Relaxed structures: amorphous Ge37Te56.7Se6.3

A learned potential made each cell by melting and quenching, and set its density. DFT then relaxed only the atoms.

A cell of the glass (Ge30Se5Te46), relaxed in r2SCAN-D3:
81
Lattice="13.884 0 0 0 13.884 0 0 0 13.884" pbc="T T T"
Te 9.03 12.362 0.027
Ge 6.995 2.339 0.375
Te 2.766 7.449 0.529
Ge 12.437 3.385 0.824
Te 13.041 11.005 0.953
Ge 5.196 12.872 0.965
Ge 2.247 11.045 1.089
Ge 6.977 6.499 1.324
Ge 12.537 8.35 1.308
Ge 7.419 0.06 1.408
Ge 0.315 6.394 1.437
Te 5.008 10.283 1.438
Te 2.77 13.655 1.375
Te 8.607 8.474 1.787
Te 8.169 4.141 1.963
Se 13.689 1.875 2.178
Ge 3.528 4.344 2.252
Te 11.557 5.338 2.378
Te 5.05 6.579 3.112
Ge 13.256 10.773 3.549
Te 8.791 0.485 3.571
Ge 10.004 11.811 3.702
Te 1.977 10.211 3.761
Te 11.919 8.557 3.87
Te 4.6 2.539 4.015
Te 1.235 5.442 3.977
Ge 13.769 3.136 4.147
Ge 6.628 4.527 4.447
Se 5.42 12.604 4.711
Ge 7.219 9.182 4.825
Te 12.267 12.771 4.859
Te 11.368 3.548 5.107
Te 8.679 6.9 5.221
Se 1.165 1.517 5.368
Ge 2.927 3.404 5.976
Ge 7.393 13.389 6.013
Te 8.865 11.027 6.074
Te 2.013 11.596 6.393
Te 5.273 8.871 6.645
Ge 4.687 11.354 6.569
Te 11.289 1.367 6.924
Te 7.8 3.227 6.956
Se 4.753 5.597 7.158
Te 1.093 7.193 7.272
Ge 8.683 5.668 7.499
Ge 13.862 0.985 7.594
Te 3.993 1.687 7.911
Te 11.708 9.68 7.986
Te 0.109 3.58 8.475
Ge 12.593 12.209 8.636
Ge 5.741 3.874 8.748
Te 11.031 5.663 8.667
Ge 3.135 6.475 8.728
Te 5.782 12.543 8.668
Ge 0.065 8.887 8.963
Te 1.323 11.263 9.229
Te 7.296 6.681 9.475
Ge 2.311 2.716 9.642
Te 7.683 10.631 9.946
Te 3.98 8.559 10.073
Te 8.83 0.924 10.182
Ge 9.653 6.67 10.635
Te 3.308 4.843 10.769
Ge 13.168 2.898 11.032
Te 1.26 1.049 11.297
Ge 11.366 1.021 11.282
Te 13.767 7.666 11.259
Te 11.912 12.342 11.271
Te 10.248 9.118 11.43
Te 7.174 2.705 11.635
Ge 7.837 12.707 11.609
Ge 2.204 8.528 12.086
Te 5.292 13.017 12.202
Se 2.052 10.897 12.458
Te 5.997 9.792 12.696
Te 6.064 6.885 12.804
Te 10.162 5.457 12.88
Te 0.376 4.638 13.358
Te 4.594 3.14 13.813
Ge 10.407 7.869 13.834
Te 10.893 1.419 13.859

A cell of the glass (Ge30Se5Te46), relaxed in r2SCAN-D3:
81
Lattice="13.884 0 0 0 13.884 0 0 0 13.884" pbc="T T T"
Te 3.06 5.317 0.338
Te 7.383 10.909 0.323
Te 12.688 0.433 0.452
Te 9.673 3.792 0.577
Te 11.116 7.824 1.008
Te 2.404 1.162 1.074
Te 7.12 6.736 1.052
Te 6.19 2.683 1.228
Ge 10.18 0.853 1.323
Ge 2.252 12.485 1.5
Ge 11.032 5.521 2.068
Te 13.483 4.491 2.195
Se 4.42 11.847 2.278
Ge 13.582 1.737 2.748
Ge 8.015 11.842 2.711
Te 10.593 11.828 2.7
Te 0.268 11.556 2.963
Se 7.398 0.219 3.106
Ge 3.754 2.052 3.32
Ge 7.74 3.831 3.573
Te 6.109 6.072 3.647
Ge 0.745 8.891 3.564
Ge 5.058 13.773 3.609
Te 11.003 1.916 4.056
Ge 8.359 7.599 4.275
Te 3.344 9.11 4.291
Ge 13.596 5.931 4.547
Te 2.505 5.48 4.592
Te 10.183 5.548 4.568
Te 7.053 10.452 4.653
Ge 10.839 13.339 4.878
Te 1.905 1.035 5.135
Ge 2.728 11.655 5.272
Te 6.545 2.638 5.704
Te 5.346 12.589 5.989
Ge 1.914 3.417 6.16
Te 0.118 8.661 6.324
Te 12.881 12.498 6.267
Se 8.915 13.05 6.313
Ge 2.677 7.655 6.518
Te 13.204 3.947 6.632
Ge 5.336 4.811 6.645
Ge 7.96 7.628 6.813
Te 10.356 8.683 7.17
Te 5.677 8.821 7.367
Ge 4.482 0.835 7.738
Te 1.79 10.873 7.728
Te 9.836 0.705 8.129
Te 3.483 3.41 8.289
Te 7.647 5.389 8.256
Te 13.714 5.967 8.454
Ge 11.433 12.582 8.478
Ge 0.515 1.011 8.757
Ge 10.387 10.407 9.108
Te 2.685 13.348 9.208
Te 6.355 0.85 9.611
Ge 5.226 8.161 9.858
Te 10.557 3.834 10.123
Te 2.911 6.913 10.128
Te 8.047 10.693 10.205
Te 13.142 13.107 10.392
Ge 13.078 4.461 10.495
Ge 7.036 6.528 10.626
Te 12.101 9.291 10.696
Te 4.682 10.424 11.034
Te 0.807 2.477 11.152
Se 6.057 4.494 11.481
Te 4.727 0.95 11.849
Ge 12.182 1.421 11.846
Te 8.988 7.386 12.298
Te 8.97 0.431 12.386
Ge 10.494 5.207 12.358
Ge 9.092 11.708 12.392
Se 12.807 5.813 12.457
Ge 2.983 7.451 12.711
Te 11.554 10.918 12.861
Te 1.89 11.475 13.006
Te 5.152 8.789 13.247
Te 0.973 8.96 13.62
Ge 6.493 0.239 13.745
Ge 5.608 4.866 13.793

A cell of the glass (Ge30Se5Te46), relaxed in r2SCAN-D3:
81
Lattice="13.884 0 0 0 13.884 0 0 0 13.884" pbc="T T T"
Te 6.902 1.597 0.277
Se 13.807 4.952 0.266
Ge 6.49 6.133 0.344
Ge 7.113 10.242 0.493
Te 3.15 13.324 0.801
Ge 11.943 3.524 1.132
Se 3.608 3.263 1.177
Ge 3.337 10.143 1.167
Te 3.112 7.386 1.327
Te 7.966 8.02 1.589
Te 9.087 11.737 1.568
Te 0.809 11.062 1.747
Te 12.651 9.109 1.81
Se 13.38 1.812 2.233
Ge 5.67 2.661 2.31
Ge 2.476 1.347 2.626
Ge 0.783 6.846 2.754
Ge 6.799 13.039 3.018
Te 9.086 1.15 3.056
Ge 10.851 10.533 3.11
Se 6.716 4.49 3.383
Te 11.565 4.978 3.43
Te 4.374 11.106 3.69
Ge 13.487 3.355 4.034
Te 1.96 4.553 3.956
Te 4.891 1.028 4.184
Te 5.09 8.594 4.467
Te 12.115 12.363 4.516
Ge 8.639 3.418 4.557
Te 1.764 8.617 4.703
Te 10.068 8.682 4.798
Ge 9.895 13.548 5.073
Ge 7.549 9.405 5.457
Te 7.604 12.157 5.537
Ge 13.128 8.758 5.785
Ge 1.969 6.27 6.184
Ge 2.242 2.107 6.259
Te 13.384 2.117 6.314
Te 1.541 13.369 6.409
Te 9.308 5.77 6.59
Te 13.169 6.172 6.635
Te 7.451 1.944 6.75
Te 3.912 11.982 6.798
Te 10.061 1.045 7.26
Te 5.192 4.673 7.455
Ge 7.712 4.224 8.014
Te 6.949 9.16 8.073
Te 3.188 9.628 8.193
Te 0.12 9.861 8.252
Ge 9.033 7.606 8.499
Te 10.796 9.604 8.573
Se 1.951 3.046 8.664
Ge 13.731 7.271 9.195
Ge 4.267 3.101 9.33
Te 2.477 6.7 9.257
Te 12.568 0.333 9.548
Ge 1.927 0.593 9.808
Te 4.708 0.601 9.782
Te 12.558 4.619 10.137
Te 8.333 3.834 10.541
Te 8.248 13.169 10.639
Ge 8.648 6.44 10.737
Ge 12.803 2.243 11.344
Ge 10.359 9.406 11.283
Ge 10.714 13.442 11.307
Te 1.459 11.648 11.437
Ge 2.081 5.101 11.477
Te 7.761 10.404 11.513
Te 4.685 4.322 11.629
Te 6.491 7.487 11.729
Te 13.762 8.35 12.087
Te 3.55 9.967 12.09
Te 1.385 1.951 12.216
Ge 12.665 5.985 12.385
Te 11.683 11.335 12.425
Ge 2.379 7.46 12.584
Te 10.931 1.515 13.048
Ge 4.363 1.834 13.009
Te 10.138 6.768 12.969
Ge 0.654 13.123 13.582
Te 8.622 4.466 13.856

A cell of the glass (Ge30Se5Te46), relaxed in r2SCAN-D3:
81
Lattice="13.884 0 0 0 13.884 0 0 0 13.884" pbc="T T T"
Te 7.455 1.235 0.216
Te 5.739 8.812 0.171
Te 8.467 11.643 0.164
Te 12.552 12.39 0.516
Te 2.544 3.133 0.583
Ge 11.199 0.763 0.719
Ge 1.953 11.944 0.708
Ge 7.636 3.97 1.144
Te 4.405 13.122 1.107
Se 12.906 2.41 1.268
Ge 13.563 8.801 1.369
Se 11.198 7.726 1.501
Ge 11.233 3.888 1.931
Te 0.771 6.441 2.247
Te 2.805 9.782 2.197
Ge 6.869 8.794 2.559
Ge 12.145 6.028 2.792
Te 8.309 6.589 2.757
Te 8.124 11.073 2.888
Te 0.943 13.254 2.943
Te 10.346 0.211 3.154
Te 9.501 2.792 3.601
Te 4.819 4.211 3.564
Te 12.875 9.857 4.031
Ge 1.373 10.953 4.016
Te 0.747 3.279 4.379
Ge 6.473 6.023 4.59
Te 5.344 8.4 4.646
Te 1.997 7.154 4.96
Te 4.348 12.911 5.251
Ge 3.12 3.533 5.428
Te 11.644 6.028 5.358
Ge 13.463 7.889 5.665
Te 9.132 8.743 6.296
Ge 3.344 1.206 6.35
Te 2.549 11.157 6.378
Te 8.776 12.895 6.433
Te 11.514 12.492 6.58
Te 7.45 4.787 6.684
Ge 13.808 2.823 6.816
Te 11.187 2.582 7.039
Te 1.028 0.506 7.393
Te 3.519 7.477 7.442
Ge 3.109 4.921 7.555
Ge 8.174 10.718 7.788
Ge 8.531 6.821 7.946
Te 5.294 1.39 8.041
Te 13.808 9.004 8
Se 5.807 10.641 8.013
Te 0.611 4.833 8.395
Ge 11.731 10.588 8.492
Ge 11.558 0.214 9.1
Te 10.874 6.363 9.154
Ge 10.811 3.742 9.405
Te 4.451 3.624 9.522
Te 6.518 7.159 9.653
Ge 9.499 10.119 9.864
Te 8.3 3.337 10.023
Te 13.431 12.074 10.047
Ge 3.493 12.783 10.069
Ge 1.61 2.626 10.162
Ge 6.253 9.978 10.339
Te 12.526 2.424 10.916
Te 9.584 12.642 10.912
Te 6.029 13.227 11.028
Te 3.593 10.355 11.444
Ge 8.114 5.8 11.46
Se 2.191 0.33 11.734
Te 3.194 6.51 11.88
Ge 5.917 1.939 12.014
Ge 11.758 11.645 12.051
Ge 1.787 4.287 12.171
Te 11.527 9.055 12.189
Te 0.792 7.997 12.255
Te 13.332 5.522 12.388
Ge 9.747 1.934 12.715
Te 6.061 5.004 13.013
Te 8.68 8.966 13.086
Ge 3.836 1.227 13.239
Ge 5.552 11.505 13.165
Se 9.882 4.294 13.816

A cell of the glass (Ge30Se5Te46), relaxed in r2SCAN-D3:
81
Lattice="13.884 0 0 0 13.884 0 0 0 13.884" pbc="T T T"
Ge 10.08 0.389 0.029
Te 1.362 11.718 0.531
Te 7.158 10.278 0.778
Se 10.307 12.004 0.76
Ge 4.571 9.803 0.904
Te 1.137 0.906 1.147
Te 4.517 13.657 1.219
Te 4.183 7.252 1.265
Te 2.394 3.38 1.592
Te 12.508 5.467 1.627
Ge 9.981 4.184 1.814
Te 6.747 3.366 1.904
Te 13.395 9.417 1.907
Te 11.026 1.663 2.111
Ge 3.266 11.409 2.443
Te 9.254 7.687 2.485
Ge 6.245 0.973 2.868
Ge 11.745 7.654 3.011
Ge 0.593 4.411 3.085
Te 12.571 12.67 3.649
Te 8.069 13.113 3.634
Ge 0.541 0.606 3.672
Te 6.522 5.091 4.078
Ge 9.245 5.34 4.142
Te 1.104 9.386 4.137
Te 2.238 5.915 4.443
Te 6.46 8.933 4.4
Ge 10.147 0.736 4.724
Te 13.378 2.789 4.75
Te 5.112 1.319 5.157
Te 10.057 10.833 5.392
Te 4.859 10.964 5.389
Ge 0.322 11.615 5.396
Te 2.148 13.483 5.47
Te 12.179 7.649 5.598
Ge 6.644 13.031 6.022
Te 9.271 2.954 6.069
Ge 8.298 9.078 6.21
Ge 6.635 3.289 6.671
Te 9.734 6.847 6.652
Ge 1.773 5.546 6.953
Te 3.252 3.378 7.814
Ge 10.934 11.301 7.827
Te 9.996 13.78 7.798
Te 2.995 7.617 7.943
Te 13.55 11.06 7.902
Te 13.319 4.886 7.951
Te 7.081 10.157 8.264
Te 3.489 12.78 8.457
Te 6.936 5.695 8.567
Se 13.743 1.152 8.655
Te 6.75 1.378 9.115
Te 12.933 7.254 9.344
Ge 4.164 1.25 9.351
Ge 11.448 1.258 9.508
Te 10.58 3.717 9.463
Ge 4.398 5.415 9.523
Ge 9.354 10.09 9.485
Ge 1.028 3.071 10.008
Ge 1.255 13.167 10.038
Ge 1.507 7.838 10.163
Ge 7.545 3.807 10.426
Te 9.405 7.871 10.893
Te 5.388 8.126 11.115
Se 8.98 11.774 11.134
Te 2.654 1.329 11.499
Se 5.101 12.108 11.616
Ge 11.569 4.777 11.816
Te 1.791 5.811 11.784
Te 1.559 10.084 11.797
Se 12.749 12.468 11.762
Ge 11.64 0.7 11.941
Te 5.304 4.065 12.145
Te 11.616 8.725 12.341
Ge 4.134 10.052 12.362
Te 13.239 2.721 12.461
Ge 10.843 11.222 12.472
Ge 4.241 6.392 12.674
Te 9.29 4.108 13.104
Te 7.648 0.951 13.209
Ge 6.398 12.513 13.61

A cell of the glass (Ge30Se5Te46), relaxed in r2SCAN-D3:
81
Lattice="13.884 0 0 0 13.884 0 0 0 13.884" pbc="T T T"
Te 12.886 13.211 0.161
Te 6.799 6.473 0.262
Ge 8.763 12.155 0.377
Te 7.466 9.865 0.854
Te 7.358 0.5 1.062
Te 11.746 9.437 1.094
Te 2.344 11.935 1.31
Ge 12.877 1.608 1.352
Ge 11.03 11.929 1.414
Te 6.864 3.892 1.501
Te 2.895 4.332 1.455
Te 12.861 5.632 1.918
Ge 3.514 9.737 2.059
Ge 9.487 9.051 2.323
Se 10.751 2.134 2.351
Ge 5.708 12.711 2.705
Te 9.153 6.584 2.975
Se 1.768 8.367 3.036
Ge 0.976 4.558 3.134
Te 3.316 13.821 3.117
Ge 4.85 4.441 3.153
Te 0.42 1.905 3.682
Te 11.152 12.424 3.939
Se 5.174 6.653 3.991
Ge 11.515 6.259 4.067
Te 5.102 10.114 4.159
Ge 9.502 10.477 4.331
Ge 11.804 2.361 4.531
Ge 2.946 7.24 4.763
Te 7.103 13.76 4.795
Te 4.643 2.673 5.045
Ge 7.317 11.268 5.208
Te 12.654 8.28 5.271
Se 11.331 4.411 5.609
Te 1.509 5.222 5.552
Ge 2.609 11.1 5.639
Ge 10.388 9.246 6.18
Te 11.206 0.856 6.688
Te 6.637 3.648 6.758
Te 8.856 7.325 6.922
Ge 6.018 8.032 7.039
Te 2.932 8.633 7.012
Te 13.869 11.079 7.007
Te 1.83 0.877 7.244
Te 3.817 12.711 7.423
Te 6.44 10.682 7.609
Ge 13.45 13.57 7.767
Te 10.419 10.651 8.33
Te 9.372 4.373 8.59
Ge 5.227 4.683 8.744
Te 7.318 0.304 8.819
Te 2.685 4.456 8.847
Te 13.72 7.218 8.877
Ge 10.245 8.118 9.287
Ge 10.69 2.075 9.418
Te 13.089 3.478 9.443
Ge 0.24 9.838 9.412
Te 5.904 7.064 9.594
Ge 2.603 7.045 9.793
Ge 7.528 11.826 10.232
Te 12.805 13.409 10.316
Te 2.592 10.325 10.371
Te 2.828 0.94 10.526
Ge 0.334 1.68 10.923
Se 5.99 3.67 10.936
Ge 8.286 4.606 10.918
Ge 7.19 1.482 11.083
Te 8.489 8.879 11.18
Ge 12.97 7.334 11.426
Te 12.488 9.921 11.49
Te 9.542 12.704 11.894
Te 9.421 2.509 12.123
Te 5.528 11.77 12.066
Ge 8.732 6.599 12.321
Te 11.213 5.811 12.642
Te 1.401 6.835 12.577
Ge 5.817 0.311 12.799
Ge 1.722 9.54 12.845
Te 3.558 1.493 13.22
Te 13.752 3.02 13.219
Te 4.226 8.681 13.709
